Relaxed structures: Fm-3m MgO(100) on I-42d ZnGeP2(110)

9 cells of MgO(100) on 2 of ZnGeP2(110), with [01-3] along [1-11]; the film is strained by +4.9% and −0.8% in the plane and −0.8% along its normal. The learned potential PET-MAD placed the film on the substrate, for up to three pairs of terminations. DFT then relaxed up to 6 Å on each side of the interface, with the rest of the substrate held and the rest of the film rigid, and the same atoms of each slab alone.

The interface (24 Ge, 81 Mg, 81 O, 48 P and 24 Zn atoms), relaxed in r2SCAN+rVV10:
258
Lattice="6.5786 0 0 2.3926 12.4735 0 0 0 56" pbc="T T F"
P 3.183 2.4 7.418
P 7.669 8.637 7.418
P 5.471 5.587 7.656
P 3.377 11.824 7.656
Ge 3.02 0.316 8.143
Zn 5.2 3.268 8.123
Ge 7.506 6.553 8.143
Zn 3.107 9.505 8.123
Ge 6.547 0.007 9.645
Zn 2.287 3.079 9.554
P 2.269 5.442 9.648
Ge 4.454 6.244 9.645
Zn 6.773 9.316 9.554
P 6.754 11.678 9.648
P 6.624 2.339 9.706
P 4.531 8.576 9.706
P 3.331 2.358 11.589
Ge 5.535 3.129 11.602
P 5.54 5.459 11.579
Zn 7.76 6.234 11.609
P 7.817 8.594 11.589
Ge 3.442 9.366 11.602
P 3.447 11.696 11.579
Zn 5.667 12.471 11.609
Zn 0 0 13.515
P 6.625 2.352 13.499
Ge 2.243 3.118 13.515
P 2.271 5.444 13.531
Zn 4.486 6.237 13.515
P 4.532 8.589 13.499
Ge 6.728 9.355 13.515
P 6.756 11.681 13.531
Ge 3.289 0 15.435
P 3.317 2.326 15.419
Zn 5.532 3.118 15.435
Ge 1.196 6.237 15.435
P 7.803 8.562 15.419
Zn 3.439 9.355 15.435
P 5.579 5.47 15.452
P 3.486 11.707 15.452
P 2.29 5.47 17.34
P 6.775 11.707 17.34
Ge 0 0 17.356
P 6.607 2.326 17.372
Zn 2.243 3.118 17.356
Ge 4.486 6.237 17.356
P 4.514 8.562 17.372
Zn 6.728 9.355 17.356
Zn 3.289 0 19.277
P 3.336 2.352 19.293
Ge 5.532 3.118 19.277
P 5.56 5.444 19.261
Zn 1.196 6.237 19.277
P 7.822 8.589 19.293
Ge 3.439 9.355 19.277
P 3.467 11.681 19.261
Zn 0 0 21.197
P 6.625 2.352 21.181
Ge 2.243 3.118 21.197
P 2.271 5.444 21.213
Zn 4.486 6.237 21.197
P 4.532 8.589 21.181
Ge 6.728 9.355 21.197
P 6.756 11.681 21.213
Ge 3.289 0 23.118
P 3.317 2.326 23.102
Zn 5.532 3.118 23.118
P 5.579 5.47 23.134
Ge 1.196 6.237 23.118
P 7.803 8.562 23.102
Zn 3.439 9.355 23.118
P 3.486 11.707 23.134
Ge 6.577 0.011 25.027
P 6.588 2.337 25.044
Zn 2.226 3.11 25.027
P 2.299 5.474 25.028
Ge 4.492 6.263 25.026
Zn 6.714 9.35 25.036
P 6.769 11.712 25.042
P 4.49 8.593 25.07
P 5.584 5.455 26.916
P 3.322 2.311 26.995
Ge 5.511 3.132 26.961
Zn 1.239 6.194 27.017
P 7.815 8.554 27.007
Ge 3.412 9.374 27.007
P 3.452 11.709 26.954
Zn 5.693 12.408 27.048
Zn 6.236 0.217 28.537
Ge 1.987 3.472 28.45
Zn 4.22 6.384 28.54
Ge 6.493 9.657 28.528
P 6.504 2.542 28.982
P 4.456 8.686 28.968
P 2.141 5.569 29.143
P 6.609 11.767 29.172
O 5.272 6.455 31.891
O 2.606 7.855 31.943
Mg 4.557 8.573 31.931
O 6.546 9.242 31.878
Mg 5.828 11.36 31.934
Mg 0.8 0.248 32.033
O 2.745 0.961 31.97
Mg 4.709 1.637 32.013
O 6.681 2.304 31.995
Mg 2.055 3.009 32.046
O 4.012 3.69 31.961
Mg 5.974 4.376 31.983
O 1.347 5.059 32.017
Mg 3.306 5.767 31.985
Mg 7.239 7.144 31.967
Mg 1.927 9.948 31.981
O 3.868 10.662 31.959
O 7.817 12.042 31.966
Mg 5.272 6.479 34.033
O 7.224 7.176 34.038
Mg 2.615 7.861 34.033
O 4.581 8.554 34.022
Mg 6.534 9.249 34.025
O 1.914 9.937 34.042
Mg 3.884 10.633 34.041
O 5.845 11.322 34.036
O 0.793 0.238 34.076
Mg 2.755 0.929 34.066
O 4.71 1.625 34.07
Mg 6.67 2.318 34.075
O 2.056 3.008 34.084
Mg 4.014 3.708 34.063
O 5.964 4.399 34.061
Mg 1.349 5.091 34.065
O 3.319 5.788 34.051
Mg 7.799 12.017 34.054
Mg 0.791 0.234 36.137
O 2.752 0.926 36.137
Mg 4.71 1.623 36.139
O 6.669 2.319 36.139
Mg 2.053 3.011 36.141
O 4.012 3.708 36.137
Mg 5.969 4.403 36.136
O 1.352 5.097 36.132
Mg 3.315 5.789 36.131
O 5.273 6.482 36.125
Mg 7.231 7.176 36.126
O 2.616 7.864 36.12
Mg 4.577 8.554 36.123
O 6.536 9.247 36.121
Mg 1.918 9.937 36.126
O 3.881 10.627 36.124
Mg 5.841 11.32 36.129
O 7.8 12.014 36.131
O 0.789 0.239 38.209
Mg 2.749 0.932 38.209
O 4.71 1.625 38.209
Mg 6.67 2.318 38.209
O 2.052 3.011 38.209
Mg 4.012 3.704 38.209
O 5.972 4.397 38.209
Mg 1.354 5.09 38.209
O 3.314 5.783 38.209
Mg 5.274 6.476 38.209
O 7.235 7.169 38.209
Mg 2.617 7.862 38.209
O 4.577 8.555 38.209
Mg 6.537 9.248 38.209
O 1.919 9.941 38.209
Mg 3.879 10.634 38.209
O 5.84 11.327 38.209
Mg 7.8 12.02 38.209
Mg 0.789 0.239 40.284
O 2.749 0.932 40.284
Mg 4.71 1.625 40.284
O 6.67 2.318 40.284
Mg 2.052 3.011 40.284
O 4.012 3.704 40.284
Mg 5.972 4.397 40.284
O 1.354 5.09 40.284
Mg 3.314 5.783 40.284
O 5.274 6.476 40.284
Mg 7.235 7.169 40.284
O 2.617 7.862 40.284
Mg 4.577 8.555 40.284
O 6.537 9.248 40.284
Mg 1.919 9.941 40.284
O 3.879 10.634 40.284
Mg 5.84 11.327 40.284
O 7.8 12.02 40.284
O 0.789 0.239 42.359
Mg 2.749 0.932 42.359
O 4.71 1.625 42.359
Mg 6.67 2.318 42.359
O 2.052 3.011 42.359
Mg 4.012 3.704 42.359
O 5.972 4.397 42.359
Mg 1.354 5.09 42.359
O 3.314 5.783 42.359
Mg 5.274 6.476 42.359
O 7.235 7.169 42.359
Mg 2.617 7.862 42.359
O 4.577 8.555 42.359
Mg 6.537 9.248 42.359
O 1.919 9.941 42.359
Mg 3.879 10.634 42.359
O 5.84 11.327 42.359
Mg 7.8 12.02 42.359
Mg 0.787 0.241 44.438
O 2.748 0.931 44.422
Mg 4.708 1.627 44.438
O 6.669 2.317 44.422
Mg 2.05 3.013 44.438
O 4.011 3.703 44.422
Mg 5.971 4.399 44.438
O 1.353 5.089 44.422
Mg 3.313 5.785 44.438
O 5.274 6.475 44.422
Mg 7.233 7.171 44.438
O 2.616 7.861 44.422
Mg 4.575 8.557 44.438
O 6.536 9.247 44.422
Mg 1.917 9.943 44.438
O 3.878 10.633 44.422
Mg 5.838 11.329 44.438
O 7.799 12.019 44.422
O 0.787 0.239 46.495
Mg 2.748 0.934 46.513
O 4.708 1.625 46.495
Mg 6.668 2.321 46.513
O 2.05 3.011 46.495
Mg 4.01 3.706 46.513
O 5.971 4.397 46.495
Mg 1.352 5.092 46.513
O 3.313 5.783 46.495
Mg 5.273 6.478 46.513
O 7.233 7.169 46.495
Mg 2.615 7.864 46.513
O 4.575 8.555 46.495
Mg 6.535 9.25 46.513
O 1.917 9.941 46.495
Mg 3.877 10.636 46.513
O 5.838 11.326 46.495
Mg 7.798 12.022 46.513
Mg 0.788 0.241 48.579
O 2.749 0.933 48.601
Mg 4.709 1.627 48.579
O 6.67 2.319 48.601
Mg 2.051 3.013 48.579
O 4.011 3.705 48.601
Mg 5.971 4.399 48.579
O 1.353 5.091 48.601
Mg 3.313 5.785 48.579
O 5.274 6.477 48.601
Mg 7.234 7.171 48.579
O 2.616 7.863 48.601
Mg 4.576 8.557 48.579
O 6.537 9.249 48.601
Mg 1.918 9.943 48.579
O 3.879 10.634 48.601
Mg 5.839 11.329 48.579
O 7.799 12.021 48.601

The strained slab of Fm-3m MgO(100) alone (81 Mg and 81 O atoms), relaxed in r2SCAN+rVV10:
162
Lattice="6.5786 0 0 2.3926 12.4735 0 0 0 30.24" pbc="T T F"
Mg 0.792 0.243 6.83
O 2.752 0.935 6.787
Mg 4.712 1.628 6.83
O 6.673 2.321 6.787
Mg 2.054 3.014 6.83
O 4.015 3.707 6.787
Mg 5.975 4.4 6.83
O 1.357 5.093 6.787
Mg 3.317 5.786 6.83
O 5.277 6.479 6.787
Mg 7.238 7.172 6.83
O 2.619 7.865 6.787
Mg 4.58 8.558 6.83
O 6.54 9.251 6.787
Mg 1.922 9.944 6.83
O 3.882 10.637 6.787
Mg 5.842 11.33 6.83
O 7.803 12.023 6.787
O 0.792 0.242 8.892
Mg 2.752 0.935 8.884
O 4.712 1.628 8.892
Mg 6.673 2.321 8.884
O 2.054 3.014 8.892
Mg 4.015 3.707 8.884
O 5.975 4.4 8.892
Mg 1.357 5.093 8.884
O 3.317 5.786 8.892
Mg 5.277 6.479 8.884
O 7.238 7.172 8.892
Mg 2.619 7.865 8.884
O 4.58 8.558 8.892
Mg 6.54 9.251 8.884
O 1.922 9.944 8.892
Mg 3.882 10.637 8.884
O 5.842 11.33 8.892
Mg 7.803 12.023 8.884
Mg 0.792 0.242 10.968
O 2.752 0.935 10.966
Mg 4.712 1.628 10.968
O 6.673 2.321 10.966
Mg 2.054 3.014 10.968
O 4.015 3.707 10.966
Mg 5.975 4.4 10.968
O 1.357 5.093 10.966
Mg 3.317 5.786 10.968
O 5.277 6.479 10.966
Mg 7.238 7.172 10.968
O 2.619 7.865 10.966
Mg 4.58 8.558 10.968
O 6.54 9.251 10.966
Mg 1.922 9.944 10.968
O 3.882 10.637 10.966
Mg 5.842 11.33 10.968
O 7.803 12.023 10.966
O 0.792 0.242 13.045
Mg 2.752 0.935 13.045
O 4.712 1.628 13.045
Mg 6.673 2.321 13.045
O 2.054 3.014 13.045
Mg 4.015 3.707 13.045
O 5.975 4.4 13.045
Mg 1.357 5.093 13.045
O 3.317 5.786 13.045
Mg 5.277 6.479 13.045
O 7.238 7.172 13.045
Mg 2.619 7.865 13.045
O 4.58 8.558 13.045
Mg 6.54 9.251 13.045
O 1.922 9.944 13.045
Mg 3.882 10.637 13.045
O 5.842 11.33 13.045
Mg 7.803 12.023 13.045
Mg 0.792 0.242 15.12
O 2.752 0.935 15.12
Mg 4.712 1.628 15.12
O 6.673 2.321 15.12
Mg 2.054 3.014 15.12
O 4.015 3.707 15.12
Mg 5.975 4.4 15.12
O 1.357 5.093 15.12
Mg 3.317 5.786 15.12
O 5.277 6.479 15.12
Mg 7.238 7.172 15.12
O 2.619 7.865 15.12
Mg 4.58 8.558 15.12
O 6.54 9.251 15.12
Mg 1.922 9.944 15.12
O 3.882 10.637 15.12
Mg 5.842 11.33 15.12
O 7.803 12.023 15.12
O 0.792 0.242 17.195
Mg 2.752 0.935 17.195
O 4.712 1.628 17.195
Mg 6.673 2.321 17.195
O 2.054 3.014 17.195
Mg 4.015 3.707 17.195
O 5.975 4.4 17.195
Mg 1.357 5.093 17.195
O 3.317 5.786 17.195
Mg 5.277 6.479 17.195
O 7.238 7.172 17.195
Mg 2.619 7.865 17.195
O 4.58 8.558 17.195
Mg 6.54 9.251 17.195
O 1.922 9.944 17.195
Mg 3.882 10.637 17.195
O 5.842 11.33 17.195
Mg 7.803 12.023 17.195
Mg 0.79 0.244 19.273
O 2.751 0.934 19.258
Mg 4.711 1.63 19.273
O 6.672 2.32 19.258
Mg 2.053 3.016 19.273
O 4.014 3.706 19.258
Mg 5.974 4.402 19.273
O 1.356 5.092 19.258
Mg 3.316 5.788 19.273
O 5.277 6.478 19.258
Mg 7.236 7.174 19.273
O 2.619 7.864 19.258
Mg 4.578 8.56 19.273
O 6.539 9.25 19.258
Mg 1.92 9.946 19.273
O 3.881 10.636 19.258
Mg 5.841 11.332 19.273
O 7.802 12.022 19.258
O 0.79 0.242 21.331
Mg 2.751 0.938 21.349
O 4.711 1.628 21.331
Mg 6.671 2.324 21.349
O 2.053 3.014 21.331
Mg 4.013 3.709 21.349
O 5.973 4.4 21.331
Mg 1.355 5.095 21.349
O 3.316 5.786 21.331
Mg 5.276 6.481 21.349
O 7.236 7.172 21.331
Mg 2.618 7.867 21.349
O 4.578 8.558 21.331
Mg 6.538 9.253 21.349
O 1.92 9.944 21.331
Mg 3.88 10.639 21.349
O 5.841 11.329 21.331
Mg 7.801 12.025 21.349
Mg 0.791 0.244 23.415
O 2.752 0.936 23.437
Mg 4.712 1.63 23.415
O 6.672 2.322 23.437
Mg 2.054 3.016 23.415
O 4.014 3.708 23.437
Mg 5.974 4.402 23.415
O 1.356 5.094 23.437
Mg 3.316 5.788 23.415
O 5.277 6.48 23.437
Mg 7.237 7.174 23.415
O 2.619 7.866 23.437
Mg 4.579 8.56 23.415
O 6.54 9.252 23.437
Mg 1.921 9.946 23.415
O 3.882 10.637 23.437
Mg 5.842 11.332 23.415
O 7.802 12.024 23.437
